Relaxed surfaces of CoPt2Sn3Te3 (Pca21)

Miller indices refer to the conventional cell with roughly a = 19.9 Å, b = 6.5 Å, c = 12.6 Å. A slab's termination, or an adsorbate's site, needn't be the most stable one. Unless it was free, the lattice is the bulk crystal's, which may come from another functional.

A (001) slab (8 Co, 16 Pt, 24 Sn and 24 Te atoms), relaxed in r2SCAN with the first 36 atoms held:
72
Lattice="6.5029 0 0 0 19.7405 0 0 0 25.411" pbc="T T F"
Sn 5.817 2.131 10.32
Sn 0.686 12.002 10.32
Sn 0.576 5.31 10.388
Sn 5.799 8.619 10.404
Sn 5.927 15.18 10.388
Sn 0.703 18.49 10.404
Pt 1.637 1.109 11.176
Co 4.842 4.385 11.195
Pt 1.633 7.642 11.204
Pt 4.866 10.979 11.176
Co 1.66 14.255 11.195
Pt 4.87 17.512 11.204
Te 4.102 0.293 11.809
Te 2.513 3.631 11.767
Te 2.401 10.163 11.809
Te 3.99 13.501 11.767
Te 4.12 6.783 11.912
Te 2.383 16.653 11.912
Te 5.653 3.601 13.499
Te 0.85 13.472 13.499
Te 0.869 0.183 13.701
Te 0.738 6.903 13.686
Te 5.633 10.054 13.701
Te 5.765 16.773 13.686
Co 4.913 7.651 14.247
Co 1.59 17.521 14.247
Pt 4.888 1.08 14.285
Pt 1.614 4.399 14.265
Pt 1.615 10.95 14.285
Pt 4.889 14.269 14.265
Sn 2.67 8.585 15.048
Sn 3.833 18.455 15.048
Sn 2.576 2.079 15.086
Sn 3.964 5.383 15.128
Sn 3.927 11.949 15.086
Sn 2.539 15.253 15.128
Te 5.687 6.354 7.179
Te 0.816 16.225 7.179
Te 0.664 3.024 7.272
Te 0.845 9.765 7.318
Te 5.839 12.894 7.272
Te 5.658 19.635 7.318
Pt 1.566 5.423 7.991
Pt 4.923 8.757 8.002
Pt 4.937 15.294 7.991
Pt 1.579 18.627 8.002
Co 4.96 2.166 8.069
Co 1.543 12.036 8.069
Sn 2.613 1.288 8.586
Sn 2.527 7.804 8.624
Sn 3.89 11.158 8.586
Sn 3.976 17.674 8.624
Sn 3.974 4.487 8.655
Sn 2.529 14.357 8.655
Sn 0.634 4.559 16.842
Sn 5.786 7.756 16.82
Sn 5.868 14.429 16.842
Sn 0.717 17.627 16.82
Sn 5.769 1.228 16.856
Sn 0.733 11.099 16.856
Co 4.796 5.438 17.38
Co 1.707 15.308 17.38
Pt 1.664 2.171 17.483
Pt 1.693 8.704 17.452
Pt 4.838 12.041 17.483
Pt 4.81 18.574 17.452
Te 4.085 3.183 18.168
Te 2.581 6.299 18.16
Te 2.418 13.054 18.168
Te 3.922 16.169 18.16
Te 4.07 9.626 18.279
Te 2.432 19.496 18.279

A (001) slab (8 Co, 16 Pt, 24 Sn and 24 Te atoms), relaxed in r2SCAN with the first 36 atoms held:
72
Lattice="6.5029 0 0 0 19.7405 0 0 0 25.411" pbc="T T F"
Te 5.687 6.354 5.929
Te 0.816 16.225 5.929
Te 0.664 3.024 6.022
Te 5.839 12.894 6.022
Te 0.845 9.765 6.068
Te 5.658 19.635 6.068
Pt 1.566 5.423 6.741
Pt 4.937 15.294 6.741
Co 4.96 2.166 6.819
Pt 4.923 8.757 6.752
Co 1.543 12.036 6.819
Pt 1.579 18.627 6.752
Sn 2.613 1.288 7.336
Sn 3.89 11.158 7.336
Sn 3.974 4.487 7.405
Sn 2.527 7.804 7.374
Sn 2.529 14.357 7.405
Sn 3.976 17.674 7.374
Sn 5.817 2.131 9.07
Sn 0.576 5.31 9.138
Sn 0.686 12.002 9.07
Sn 5.927 15.18 9.138
Sn 5.799 8.619 9.154
Sn 0.703 18.49 9.154
Pt 1.637 1.109 9.926
Co 4.842 4.385 9.945
Pt 4.866 10.979 9.926
Co 1.66 14.255 9.945
Pt 1.633 7.642 9.954
Pt 4.87 17.512 9.954
Te 2.513 3.631 10.517
Te 3.99 13.501 10.517
Te 4.102 0.293 10.559
Te 2.401 10.163 10.559
Te 4.12 6.783 10.662
Te 2.383 16.653 10.662
Te 5.642 3.588 12.234
Te 0.861 13.458 12.234
Te 0.855 0.171 12.488
Te 0.741 6.925 12.456
Te 5.648 10.042 12.488
Te 5.762 16.795 12.456
Pt 1.563 4.425 12.976
Co 4.925 7.662 13.036
Pt 4.939 14.296 12.976
Co 1.578 17.532 13.036
Pt 4.906 1.107 13.058
Pt 1.597 10.978 13.058
Sn 2.586 2.129 13.745
Sn 3.895 5.401 13.705
Sn 3.917 11.999 13.745
Sn 2.607 15.271 13.705
Sn 2.696 8.654 13.751
Sn 3.807 18.524 13.751
Sn 0.611 4.663 15.547
Sn 5.892 14.533 15.547
Sn 5.787 1.341 15.614
Sn 5.793 7.898 15.575
Sn 0.716 11.211 15.614
Sn 0.709 17.768 15.575
Co 4.762 5.589 15.951
Co 1.741 15.459 15.951
Pt 1.68 2.302 16.169
Pt 1.696 8.833 16.17
Pt 4.823 12.173 16.169
Pt 4.806 18.703 16.17
Te 4.09 3.351 16.809
Te 2.566 6.424 16.811
Te 2.413 13.221 16.809
Te 3.937 16.295 16.811
Te 4.057 9.767 16.991
Te 2.446 19.638 16.991

A (001) slab with F added as an adsorbate (8 Co, 1 F, 16 Pt, 24 Sn and 24 Te atoms), relaxed in r2SCAN with the first 36 atoms held:
73
Lattice="6.5029 0 0 0 19.7405 0 0 0 25.411" pbc="T T F"
Te 4.07 9.626 5.882
Te 2.432 19.496 5.882
Te 4.085 3.183 5.993
Te 2.581 6.299 6.001
Te 2.418 13.054 5.993
Te 3.922 16.169 6.001
Pt 1.664 2.171 6.678
Pt 1.693 8.704 6.709
Pt 4.838 12.041 6.678
Pt 4.81 18.574 6.709
Co 4.796 5.438 6.781
Co 1.707 15.308 6.781
Sn 5.769 1.228 7.305
Sn 0.634 4.559 7.319
Sn 5.786 7.756 7.341
Sn 0.733 11.099 7.305
Sn 5.868 14.429 7.319
Sn 0.717 17.627 7.341
Sn 3.964 5.383 9.033
Sn 2.539 15.253 9.033
Sn 2.576 2.079 9.075
Sn 2.67 8.585 9.113
Sn 3.927 11.949 9.075
Sn 3.833 18.455 9.113
Pt 4.888 1.08 9.876
Pt 1.614 4.399 9.896
Co 4.913 7.651 9.914
Pt 1.615 10.95 9.876
Pt 4.889 14.269 9.896
Co 1.59 17.521 9.914
Te 0.869 0.183 10.46
Te 0.738 6.903 10.475
Te 5.633 10.054 10.46
Te 5.765 16.773 10.475
Te 5.653 3.601 10.662
Te 0.85 13.472 10.662
Te 4.113 6.783 12.247
Te 2.39 10.164 12.342
Te 2.39 16.638 12.277
Te 4.117 0.301 12.369
Te 2.513 3.604 12.399
Te 3.987 13.505 12.403
Pt 1.663 1.129 12.994
Co 4.825 4.396 12.99
Pt 1.644 7.669 12.967
Pt 4.822 11.005 12.955
Co 1.678 14.255 12.97
Pt 4.86 17.523 12.955
Sn 0.559 5.343 13.654
Sn 5.81 8.676 13.672
Sn 0.627 12.016 13.708
Sn 5.959 15.224 13.69
Sn 0.682 18.54 13.675
Sn 5.844 2.165 13.858
Sn 3.932 4.896 15.336
Sn 2.479 7.906 15.542
Sn 3.856 11.184 15.531
Sn 2.56 14.366 15.481
Sn 4.006 17.622 15.515
Sn 2.687 1.173 15.554
Co 1.506 12.07 15.97
Pt 1.502 5.5 16.093
Pt 4.909 8.804 16.099
Pt 4.972 15.268 16.12
Pt 1.623 18.546 16.102
Co 5.07 2.006 16.211
Te 0.859 3.005 16.831
Te 0.804 9.834 16.803
Te 5.819 12.882 16.844
Te 5.767 19.533 16.776
F 4.173 3.509 16.924
Te 5.677 6.432 16.998
Te 0.836 16.172 16.961

A (001) slab with F added as an adsorbate (8 Co, 1 F, 16 Pt, 24 Sn and 24 Te atoms), relaxed in r2SCAN with the first 36 atoms held:
73
Lattice="6.5029 0 0 0 19.7405 0 0 0 25.411" pbc="T T F"
Te 5.687 6.354 5.929
Te 0.816 16.225 5.929
Te 0.664 3.024 6.022
Te 5.839 12.894 6.022
Te 0.845 9.765 6.068
Te 5.658 19.635 6.068
Pt 1.566 5.423 6.741
Pt 4.937 15.294 6.741
Co 4.96 2.166 6.819
Pt 4.923 8.757 6.752
Co 1.543 12.036 6.819
Pt 1.579 18.627 6.752
Sn 2.613 1.288 7.336
Sn 3.89 11.158 7.336
Sn 3.974 4.487 7.405
Sn 2.527 7.804 7.374
Sn 2.529 14.357 7.405
Sn 3.976 17.674 7.374
Sn 5.817 2.131 9.07
Sn 0.576 5.31 9.138
Sn 0.686 12.002 9.07
Sn 5.927 15.18 9.138
Sn 5.799 8.619 9.154
Sn 0.703 18.49 9.154
Pt 1.637 1.109 9.926
Co 4.842 4.385 9.945
Pt 4.866 10.979 9.926
Co 1.66 14.255 9.945
Pt 1.633 7.642 9.954
Pt 4.87 17.512 9.954
Te 2.513 3.631 10.517
Te 3.99 13.501 10.517
Te 4.102 0.293 10.559
Te 2.401 10.163 10.559
Te 4.12 6.783 10.662
Te 2.383 16.653 10.662
Te 5.638 3.59 12.232
Te 0.867 13.464 12.266
Te 0.848 0.191 12.44
Te 0.742 6.912 12.449
Te 5.758 16.757 12.446
Te 5.65 10.029 12.486
Pt 4.893 1.102 13.047
Pt 1.564 4.416 12.975
Co 4.928 7.647 13.018
Pt 1.608 10.952 13.04
Pt 4.916 14.282 13.008
Co 1.568 17.536 13.037
Sn 2.574 2.12 13.744
Sn 3.896 5.39 13.724
Sn 2.705 8.632 13.742
Sn 3.916 11.983 13.746
Sn 3.807 18.496 13.7
Sn 2.569 15.29 13.87
Sn 0.679 18.031 15.402
Sn 0.597 4.599 15.539
Sn 5.729 1.342 15.611
Sn 5.812 7.795 15.557
Sn 0.759 11.067 15.597
Sn 5.939 14.337 15.556
Co 4.754 5.497 15.981
Pt 4.755 18.668 16.135
Pt 1.653 2.237 16.168
Pt 1.721 8.702 16.171
Pt 4.876 11.988 16.17
Co 1.807 15.192 16.225
Te 2.523 12.99 16.829
Te 4.109 16.173 16.838
Te 4.051 3.278 16.858
Te 2.557 6.304 16.851
Te 4.083 9.604 17.02
F 0.907 16.657 17.012
Te 2.428 19.593 17.034

A (001) slab (8 Co, 16 Pt, 24 Sn and 24 Te atoms), relaxed in r2SCAN with the first 36 atoms held:
72
Lattice="6.5029 0 0 0 19.7405 0 0 0 25.411" pbc="T T F"
Te 4.07 9.626 5.882
Te 2.432 19.496 5.882
Te 4.085 3.183 5.993
Te 2.581 6.299 6.001
Te 2.418 13.054 5.993
Te 3.922 16.169 6.001
Pt 1.664 2.171 6.678
Pt 1.693 8.704 6.709
Pt 4.838 12.041 6.678
Pt 4.81 18.574 6.709
Co 4.796 5.438 6.781
Co 1.707 15.308 6.781
Sn 5.769 1.228 7.305
Sn 0.634 4.559 7.319
Sn 5.786 7.756 7.341
Sn 0.733 11.099 7.305
Sn 5.868 14.429 7.319
Sn 0.717 17.627 7.341
Sn 3.964 5.383 9.033
Sn 2.539 15.253 9.033
Sn 2.576 2.079 9.075
Sn 2.67 8.585 9.113
Sn 3.927 11.949 9.075
Sn 3.833 18.455 9.113
Pt 4.888 1.08 9.876
Pt 1.614 4.399 9.896
Co 4.913 7.651 9.914
Pt 1.615 10.95 9.876
Pt 4.889 14.269 9.896
Co 1.59 17.521 9.914
Te 0.869 0.183 10.46
Te 0.738 6.903 10.475
Te 5.633 10.054 10.46
Te 5.765 16.773 10.475
Te 5.653 3.601 10.662
Te 0.85 13.472 10.662
Te 4.109 0.295 12.34
Te 4.116 6.777 12.284
Te 2.393 10.165 12.34
Te 2.386 16.647 12.285
Te 2.517 3.652 12.408
Te 3.985 13.522 12.408
Pt 1.687 1.146 12.949
Pt 4.816 11.016 12.949
Co 4.831 4.399 13
Pt 1.657 7.681 12.978
Co 1.672 14.268 13.001
Pt 4.846 17.551 12.978
Sn 5.885 2.155 13.67
Sn 0.556 5.381 13.703
Sn 5.822 8.689 13.671
Sn 0.617 12.024 13.668
Sn 5.947 15.251 13.704
Sn 0.68 18.559 13.671
Sn 2.634 1.407 15.533
Sn 3.965 4.641 15.511
Sn 2.548 7.932 15.545
Sn 3.869 11.278 15.532
Sn 2.539 14.513 15.512
Sn 3.955 17.802 15.545
Co 4.991 2.33 15.913
Co 1.511 12.201 15.91
Pt 1.561 5.567 16.121
Pt 4.94 8.905 16.095
Pt 4.943 15.438 16.122
Pt 1.562 18.775 16.095
Te 5.652 0.077 16.74
Te 0.851 9.948 16.738
Te 0.679 3.167 16.782
Te 5.824 13.038 16.782
Te 5.702 6.509 16.93
Te 0.801 16.38 16.931
